Relaxed structures: Pnma GeSe(100) on C2/c Lu2SiO5(11-1)

4 cells of GeSe(100) on 1 of Lu2SiO5(11-1), with [010] along [1-10]; the film is strained by +3.5% and +1.4% in the plane and −1.2% along its normal. The learned potential PET-MAD placed the film on the substrate, for up to three pairs of terminations. DFT then relaxed up to 6 Å on each side of the interface, with the rest of the substrate held and the rest of the film rigid, and the same atoms of each slab alone.

The interface (40 Ge, 32 Lu, 80 O, 40 Se and 16 Si atoms), relaxed in r2SCAN+rVV10:
208
Lattice="7.7949 0 0 -0.1681 9.3127 0 0 0 61.44" pbc="T T F"
O 3.351 8.347 6.709
O 0.935 3.575 6.864
Lu 3.955 6.334 7.078
O 0.487 0.863 7.413
O 5.238 4.662 7.482
O 2.917 1.814 7.567
Si 1.365 2.218 7.622
Lu 1.32 8.329 7.555
O 2.158 6.203 8.006
Lu 4.29 0.449 8.245
O 7.358 7.1 8.305
Lu 0.434 4.937 8.372
O 5.321 2.286 8.892
Si 5.157 3.9 8.896
O 4.708 7.141 8.855
O 1.047 2.714 9.223
Si 6.204 7.616 9.339
O 2.409 8.711 9.33
O 6.014 9.218 9.424
O 6.543 4.283 9.746
O 3.869 4.375 9.795
Lu 7.049 1.829 10.2
Lu 3.077 6.433 10.244
O 1.301 5.29 10.434
O 6.37 7.039 10.848
Si 2.051 9.252 10.838
Lu 2.283 3.304 10.931
O 3.123 1.267 11.04
O 0.656 0.202 11.051
Lu 7.297 5.178 11.589
O 2.678 8.057 11.734
O 0.356 3.135 11.886
O 6.133 1.327 12.125
O 3.627 5.735 12.306
Lu 6.776 8.572 12.4
O 3.398 3.175 12.919
Lu 4.197 1.124 12.983
O 5.827 4.277 12.959
O 0.074 6.772 13.045
Si 4.251 4.528 13.197
O 4.987 8.494 13.549
Lu 7.171 2.655 13.721
Lu 3.224 7.341 13.789
O 2.568 0.094 14.055
O 7.661 0.177 14.263
O 0.272 4.577 14.504
Si 0.128 6.194 14.561
O 3.912 5.032 14.723
O 5.318 1.778 14.755
Si 1.307 0.616 14.917
O 1.164 2.233 14.974
O 1.569 6.633 15.215
O 6.662 6.716 15.423
Lu 5.838 8.781 15.689
Lu 2.059 4.154 15.757
O 4.075 7.629 15.929
Si 4.979 2.282 16.281
O 1.362 0.038 16.433
O 3.403 2.534 16.519
Lu 5.033 5.686 16.495
O 5.832 3.635 16.559
Lu 2.286 7.551 17.078
O 5.603 1.075 17.172
O 3.097 5.482 17.352
O 1.102 3.691 17.59
O 6.391 8.098 17.77
Lu 1.913 1.622 17.865
Lu 6.961 3.487 18.448
O 6.162 5.538 18.384
O 0.796 6.64 18.423
O 2.837 9.135 18.51
Si 7.014 6.891 18.662
O 0.123 1.544 19.013
Lu 2.14 5.019 19.186
Lu 6.156 0.392 19.254
O 5.332 2.457 19.519
O 2.63 2.54 19.727
O 3.035 6.94 19.968
Si 2.892 8.557 20.026
O 0.287 4.141 20.22
O 6.676 7.395 20.187
Si 4.071 2.979 20.381
O 3.927 4.596 20.439
O 4.333 8.996 20.68
O 1.631 9.079 20.888
Lu 0.974 1.832 21.153
Lu 4.822 6.518 21.221
O 7.007 0.679 21.394
Si -0.052 4.645 21.746
O 4.125 2.401 21.898
O 6.167 4.897 21.984
O 0.801 5.998 22.023
Lu 0.002 8.049 21.96
Lu 5.218 0.601 22.542
O 0.571 3.438 22.637
O 5.866 7.838 22.813
O 3.843 6.039 23.034
O 1.518 1.132 23.187
Lu 4.682 3.994 23.294
O 3.549 8.958 23.841
Lu 1.915 5.846 23.939
O 5.642 2.159 24.032
O 1.065 7.929 23.965
Si 1.998 9.269 24.09
O 2.885 3.886 24.465
Lu 1.108 2.743 24.711
Lu 4.918 7.357 24.679
O 0.33 4.806 25.058
O 5.427 4.862 25.13
O 5.87 9.288 25.421
Si 5.833 1.584 25.541
O 1.847 0.549 25.587
O 3.131 6.407 25.636
Si 6.826 5.253 25.945
O 6.65 6.872 25.94
O 7.284 2.099 26.081
Lu 3.738 4.207 26.441
Lu -0.014 8.638 26.436
O 4.612 2.105 26.508
O 2.003 3.017 26.909
Si 2.859 7.036 27.165
O 3.669 8.425 27.238
O 1.282 7.26 27.314
Lu 2.93 1.01 27.401
O 6.755 4.514 27.368
O 0.76 0.705 28.046
Lu 0.185 2.909 27.959
O 3.55 5.755 27.962
Ge 4.338 5.198 29.828
Ge 0.724 0.158 29.956
Ge 4.711 0.216 30.22
Se 2.708 1.947 30.205
Ge 0.617 5.201 30.156
Se 6.449 6.815 30.183
Se 6.592 1.985 30.34
Se 2.498 6.842 30.542
Se 0.657 4.45 32.552
Se 4.567 4.357 32.618
Se 4.502 9.081 32.655
Ge 2.676 2.757 32.816
Ge 6.468 7.332 32.787
Ge 6.51 2.754 32.884
Se 0.559 8.998 32.851
Ge 2.482 7.395 33.075
Ge 0.7 1.473 35.588
Ge 4.598 1.473 35.588
Ge 0.616 6.13 35.588
Ge 4.514 6.13 35.588
Se 2.579 4.464 35.881
Se 6.476 4.464 35.881
Se 2.495 9.121 35.881
Se 6.392 9.121 35.881
Se 0.668 2.137 38.061
Se 4.565 2.137 38.061
Se 0.584 6.794 38.061
Se 4.481 6.794 38.061
Ge 2.607 3.805 38.352
Ge 6.505 3.805 38.352
Ge 2.523 8.462 38.352
Ge 6.421 8.462 38.352
Ge 0.72 0.305 40.977
Ge 4.617 0.305 40.977
Ge 0.636 4.962 40.977
Ge 4.533 4.962 40.977
Se 2.655 1.97 41.268
Se 6.552 1.97 41.268
Se 2.571 6.627 41.268
Se 6.468 6.627 41.268
Se 0.668 4.297 43.446
Se 4.566 4.297 43.446
Se 0.584 8.954 43.446
Se 4.482 8.954 43.446
Ge 2.626 2.629 43.736
Ge 6.523 2.629 43.736
Ge 2.542 7.286 43.736
Ge 6.439 7.286 43.736
Ge 0.7 1.473 46.363
Ge 4.598 1.473 46.363
Ge 0.616 6.13 46.363
Ge 4.514 6.13 46.363
Se 2.579 4.464 46.656
Se 6.476 4.464 46.656
Se 2.495 9.121 46.656
Se 6.392 9.121 46.656
Se 0.668 2.137 48.836
Se 4.565 2.137 48.836
Se 0.584 6.794 48.836
Se 4.481 6.794 48.836
Ge 2.607 3.805 49.127
Ge 6.505 3.805 49.127
Ge 2.523 8.462 49.127
Ge 6.421 8.462 49.127
Ge 0.77 0.283 51.885
Ge 4.668 0.283 51.885
Ge 0.686 4.939 51.885
Ge 4.584 4.939 51.885
Se 2.704 1.969 52.116
Se 6.601 1.969 52.116
Se 2.62 6.625 52.116
Se 6.517 6.625 52.116
Se 0.714 4.282 54.333
Se 4.612 4.282 54.333
Se 0.63 8.939 54.333
Se 4.528 8.939 54.333
Ge 2.671 2.59 54.56
Ge 6.569 2.59 54.56
Ge 2.587 7.246 54.56
Ge 6.485 7.246 54.56

The strained slab of Pnma GeSe(100) alone (40 Ge and 40 Se atoms), relaxed in r2SCAN+rVV10:
80
Lattice="7.7949 0 0 -0.1681 9.3127 0 0 0 38.4" pbc="T T F"
Ge 0.769 0.23 7.026
Ge 4.666 0.23 7.026
Ge 0.684 4.885 7.025
Ge 4.582 4.886 7.025
Se 2.711 1.927 7.234
Se 6.608 1.927 7.234
Se 2.626 6.583 7.234
Se 6.524 6.583 7.234
Se 0.717 4.266 9.47
Se 4.615 4.266 9.47
Se 0.633 8.922 9.471
Se 4.531 8.922 9.47
Ge 2.677 2.564 9.696
Ge 6.574 2.564 9.696
Ge 2.592 7.22 9.696
Ge 6.49 7.22 9.697
Ge 0.716 1.44 12.432
Ge 4.614 1.44 12.432
Ge 0.632 6.096 12.432
Ge 4.53 6.096 12.432
Se 2.595 4.431 12.725
Se 6.492 4.431 12.725
Se 2.511 9.087 12.725
Se 6.408 9.087 12.725
Se 0.684 2.104 14.905
Se 4.581 2.104 14.905
Se 0.6 6.76 14.905
Se 4.497 6.76 14.905
Ge 2.623 3.772 15.196
Ge 6.521 3.772 15.196
Ge 2.539 8.428 15.196
Ge 6.437 8.428 15.196
Ge 0.736 0.272 17.821
Ge 4.633 0.272 17.821
Ge 0.652 4.928 17.821
Ge 4.549 4.928 17.821
Se 2.671 1.937 18.112
Se 6.568 1.937 18.112
Se 2.587 6.593 18.112
Se 6.484 6.593 18.112
Se 0.684 4.264 20.29
Se 4.582 4.264 20.29
Se 0.601 8.92 20.29
Se 4.498 8.92 20.29
Ge 2.642 2.596 20.58
Ge 6.54 2.596 20.58
Ge 2.558 7.252 20.58
Ge 6.456 7.252 20.58
Ge 0.716 1.44 23.207
Ge 4.614 1.44 23.207
Ge 0.632 6.096 23.207
Ge 4.53 6.096 23.207
Se 2.595 4.431 23.5
Se 6.492 4.431 23.5
Se 2.511 9.087 23.5
Se 6.408 9.087 23.5
Se 0.684 2.104 25.68
Se 4.581 2.104 25.68
Se 0.6 6.76 25.68
Se 4.497 6.76 25.68
Ge 2.623 3.772 25.971
Ge 6.521 3.772 25.971
Ge 2.539 8.428 25.971
Ge 6.437 8.428 25.971
Ge 0.786 0.249 28.729
Ge 4.684 0.249 28.729
Ge 0.702 4.906 28.729
Ge 4.6 4.906 28.729
Se 2.72 1.935 28.959
Se 6.617 1.935 28.959
Se 2.636 6.592 28.959
Se 6.533 6.592 28.959
Se 0.731 4.249 31.177
Se 4.628 4.249 31.177
Se 0.647 8.905 31.177
Se 4.544 8.905 31.177
Ge 2.688 2.556 31.404
Ge 6.585 2.556 31.404
Ge 2.604 7.213 31.404
Ge 6.501 7.213 31.404
